Relaxed structures: CaPtPb2O6

A uniaxial stress strained CaPtPb2O6 along [100]. Positive strain is tensile. Indices refer to the conventional cell of the ordered crystal (Cmmm). The atoms and the rest of the lattice relaxed, so that the only stress is the imposed one.

CaPtPb2O6 (Cmmm), relaxed in MS-B86bl (VASP):
{"group": "Cmmm", "cell": {"a": 7.629, "b": 10.81, "c": 3.566}, "sites": [["Ca", "2a", 0, 0, 0], ["O", "4j", 0, 0.1491, 0.5], ["O", "8p", 0.1934, 0.377, 0], ["Pb", "4f", 0.25, 0.25, 0.5], ["Pt", "2b", 0, 0.5, 0]]}

CaPtPb2O6 (Cmmm), relaxed in HSE06 (our DFT code):
{"group": "Cmmm", "cell": {"a": 7.548, "b": 10.619, "c": 3.446}, "sites": [["Ca", "2a", 0, 0, 0], ["O", "4j", 0, 0.1538, 0.5], ["O", "8p", 0.1968, 0.3743, 0], ["Pb", "4f", 0.25, 0.25, 0.5], ["Pt", "2b", 0, 0.5, 0]]}

CaPtPb2O6 (Cmmm), relaxed in LDA (SIESTA):
{"group": "Cmmm", "cell": {"a": 7.475, "b": 10.665, "c": 3.518}, "sites": [["Ca", "2a", 0, 0, 0], ["O", "4j", 0, 0.144, 0.5], ["O", "8p", 0.1958, 0.3786, 0], ["Pb", "4f", 0.25, 0.25, 0.5], ["Pt", "2b", 0, 0.5, 0]]}

CaPtPb2O6 (Cmmm), +1.5% uniaxial strain along [100], relaxed in r2SCAN (our DFT code):
{"group": "Cmmm", "cell": {"a": 7.68, "b": 10.631, "c": 3.475}, "sites": [["Ca", "2a", 0, 0, 0], ["O", "4j", 0, 0.1522, 0.5], ["O", "8p", 0.1958, 0.3767, 0], ["Pb", "4f", 0.25, 0.25, 0.5], ["Pt", "2b", 0, 0.5, 0]]}

CaPtPb2O6 (Cmmm), +1.5% uniaxial strain along [100], relaxed in PBEsol (our DFT code):
{"group": "Cmmm", "cell": {"a": 7.65, "b": 10.63, "c": 3.496}, "sites": [["Ca", "2a", 0, 0, 0], ["O", "4j", 0, 0.1492, 0.5], ["O", "8p", 0.1943, 0.3778, 0], ["Pb", "4f", 0.25, 0.25, 0.5], ["Pt", "2b", 0, 0.5, 0]]}

CaPtPb2O6 (Cmmm), +1.5% uniaxial strain along [100], relaxed in MS-B86bl (VASP):
{"group": "Cmmm", "cell": {"a": 7.743, "b": 10.757, "c": 3.55}, "sites": [["Ca", "2a", 0, 0, 0], ["O", "4j", 0, 0.1505, 0.5], ["O", "8p", 0.1927, 0.3775, 0], ["Pb", "4f", 0.25, 0.25, 0.5], ["Pt", "2b", 0, 0.5, 0]]}

CaPtPb2O6 (Cmmm), +1.5% uniaxial strain along [100], relaxed in HSE06 (our DFT code):
{"group": "Cmmm", "cell": {"a": 7.662, "b": 10.559, "c": 3.434}, "sites": [["Ca", "2a", 0, 0, 0], ["O", "4j", 0, 0.1551, 0.5], ["O", "8p", 0.1962, 0.3749, 0], ["Pb", "4f", 0.25, 0.25, 0.5], ["Pt", "2b", 0, 0.5, 0]]}

CaPtPb2O6 (Cmmm), +1.5% uniaxial strain along [100], relaxed in LDA (SIESTA):
{"group": "Cmmm", "cell": {"a": 7.586, "b": 10.61, "c": 3.501}, "sites": [["Ca", "2a", 0, 0, 0], ["O", "4j", 0, 0.1457, 0.5], ["O", "8p", 0.1952, 0.3793, 0], ["Pb", "4f", 0.25, 0.25, 0.5], ["Pt", "2b", 0, 0.5, 0]]}

CaPtPb2O6 (Cmmm), +3% uniaxial strain along [100], relaxed in r2SCAN (our DFT code):
{"group": "Cmmm", "cell": {"a": 7.793, "b": 10.576, "c": 3.462}, "sites": [["Ca", "2a", 0, 0, 0], ["O", "4j", 0, 0.1535, 0.5], ["O", "8p", 0.195, 0.3772, 0], ["Pb", "4f", 0.25, 0.25, 0.5], ["Pt", "2b", 0, 0.5, 0]]}

CaPtPb2O6 (Cmmm), +3% uniaxial strain along [100], relaxed in PBEsol (our DFT code):
{"group": "Cmmm", "cell": {"a": 7.763, "b": 10.576, "c": 3.482}, "sites": [["Ca", "2a", 0, 0, 0], ["O", "4j", 0, 0.1506, 0.5], ["O", "8p", 0.1935, 0.3783, 0], ["Pb", "4f", 0.25, 0.25, 0.5], ["Pt", "2b", 0, 0.5, 0]]}

CaPtPb2O6 (Cmmm), +3% uniaxial strain along [100], relaxed in MS-B86bl (VASP):
{"group": "Cmmm", "cell": {"a": 7.857, "b": 10.705, "c": 3.536}, "sites": [["Ca", "2a", 0, 0, 0], ["O", "4j", 0, 0.1518, 0.5], ["O", "8p", 0.1918, 0.3779, 0], ["Pb", "4f", 0.25, 0.25, 0.5], ["Pt", "2b", 0, 0.5, 0]]}

CaPtPb2O6 (Cmmm), +3% uniaxial strain along [100], relaxed in HSE06 (our DFT code):
{"group": "Cmmm", "cell": {"a": 7.775, "b": 10.503, "c": 3.424}, "sites": [["Ca", "2a", 0, 0, 0], ["O", "4j", 0, 0.1562, 0.5], ["O", "8p", 0.1953, 0.3754, 0], ["Pb", "4f", 0.25, 0.25, 0.5], ["Pt", "2b", 0, 0.5, 0]]}

CaPtPb2O6 (Cmmm), +3% uniaxial strain along [100], relaxed in LDA (SIESTA):
{"group": "Cmmm", "cell": {"a": 7.699, "b": 10.556, "c": 3.486}, "sites": [["Ca", "2a", 0, 0, 0], ["O", "4j", 0, 0.1473, 0.5], ["O", "8p", 0.1945, 0.3799, 0], ["Pb", "4f", 0.25, 0.25, 0.5], ["Pt", "2b", 0, 0.5, 0]]}

CaPtPb2O6 (Cmmm), +4.5% uniaxial strain along [100], relaxed in r2SCAN (our DFT code):
{"group": "Cmmm", "cell": {"a": 7.907, "b": 10.522, "c": 3.451}, "sites": [["Ca", "2a", 0, 0, 0], ["O", "4j", 0, 0.1545, 0.5], ["O", "8p", 0.194, 0.3775, 0], ["Pb", "4f", 0.25, 0.25, 0.5], ["Pt", "2b", 0, 0.5, 0]]}

CaPtPb2O6 (Cmmm), +4.5% uniaxial strain along [100], relaxed in PBEsol (our DFT code):
{"group": "Cmmm", "cell": {"a": 7.876, "b": 10.525, "c": 3.47}, "sites": [["Ca", "2a", 0, 0, 0], ["O", "4j", 0, 0.1517, 0.5], ["O", "8p", 0.1924, 0.3787, 0], ["Pb", "4f", 0.25, 0.25, 0.5], ["Pt", "2b", 0, 0.5, 0]]}

CaPtPb2O6 (Cmmm), +4.5% uniaxial strain along [100], relaxed in MS-B86bl (VASP):
{"group": "Cmmm", "cell": {"a": 7.972, "b": 10.653, "c": 3.525}, "sites": [["Ca", "2a", 0, 0, 0], ["O", "4j", 0, 0.1528, 0.5], ["O", "8p", 0.1906, 0.3782, 0], ["Pb", "4f", 0.25, 0.25, 0.5], ["Pt", "2b", 0, 0.5, 0]]}

CaPtPb2O6 (Cmmm), +4.5% uniaxial strain along [100], relaxed in HSE06 (our DFT code):
{"group": "Cmmm", "cell": {"a": 7.888, "b": 10.449, "c": 3.414}, "sites": [["Ca", "2a", 0, 0, 0], ["O", "4j", 0, 0.157, 0.5], ["O", "8p", 0.1943, 0.3757, 0], ["Pb", "4f", 0.25, 0.25, 0.5], ["Pt", "2b", 0, 0.5, 0]]}

CaPtPb2O6 (Cmmm), +4.5% uniaxial strain along [100], relaxed in LDA (SIESTA):
{"group": "Cmmm", "cell": {"a": 7.811, "b": 10.504, "c": 3.473}, "sites": [["Ca", "2a", 0, 0, 0], ["O", "4j", 0, 0.1487, 0.5], ["O", "8p", 0.1935, 0.3804, 0], ["Pb", "4f", 0.25, 0.25, 0.5], ["Pt", "2b", 0, 0.5, 0]]}

CaPtPb2O6 (Cmmm), +4.5% uniaxial strain along [100], other dimensions held, relaxed in r2SCAN (our DFT code):
{"group": "Cmmm", "cell": {"a": 7.907, "b": 10.689, "c": 3.489}, "sites": [["Ca", "2a", 0, 0, 0], ["O", "4j", 0, 0.1533, 0.5], ["O", "8p", 0.1922, 0.3771, 0], ["Pb", "4f", 0.25, 0.25, 0.5], ["Pt", "2b", 0, 0.5, 0]]}

CaPtPb2O6 (Cmmm), +4.5% uniaxial strain along [100], other dimensions held, relaxed in PBEsol (our DFT code):
{"group": "Cmmm", "cell": {"a": 7.876, "b": 10.686, "c": 3.511}, "sites": [["Ca", "2a", 0, 0, 0], ["O", "4j", 0, 0.1503, 0.5], ["O", "8p", 0.1902, 0.3782, 0], ["Pb", "4f", 0.25, 0.25, 0.5], ["Pt", "2b", 0, 0.5, 0]]}

CaPtPb2O6 (Cmmm), +4.5% uniaxial strain along [100], other dimensions held, relaxed in MS-B86bl (VASP):
{"group": "Cmmm", "cell": {"a": 7.972, "b": 10.81, "c": 3.567}, "sites": [["Ca", "2a", 0, 0, 0], ["O", "4j", 0, 0.1514, 0.5], ["O", "8p", 0.1886, 0.378, 0], ["Pb", "4f", 0.25, 0.25, 0.5], ["Pt", "2b", 0, 0.5, 0]]}

CaPtPb2O6 (Cmmm), +4.5% uniaxial strain along [100], other dimensions held, relaxed in HSE06 (our DFT code):
{"group": "Cmmm", "cell": {"a": 7.888, "b": 10.62, "c": 3.445}, "sites": [["Ca", "2a", 0, 0, 0], ["O", "4j", 0, 0.1562, 0.5], ["O", "8p", 0.1928, 0.3751, 0], ["Pb", "4f", 0.25, 0.25, 0.5], ["Pt", "2b", 0, 0.5, 0]]}

CaPtPb2O6 (Cmmm), +4.5% uniaxial strain along [100], other dimensions held, relaxed in LDA (SIESTA):
{"group": "Cmmm", "cell": {"a": 7.811, "b": 10.665, "c": 3.518}, "sites": [["Ca", "2a", 0, 0, 0], ["O", "4j", 0, 0.1472, 0.5], ["O", "8p", 0.1912, 0.3799, 0], ["Pb", "4f", 0.25, 0.25, 0.5], ["Pt", "2b", 0, 0.5, 0]]}
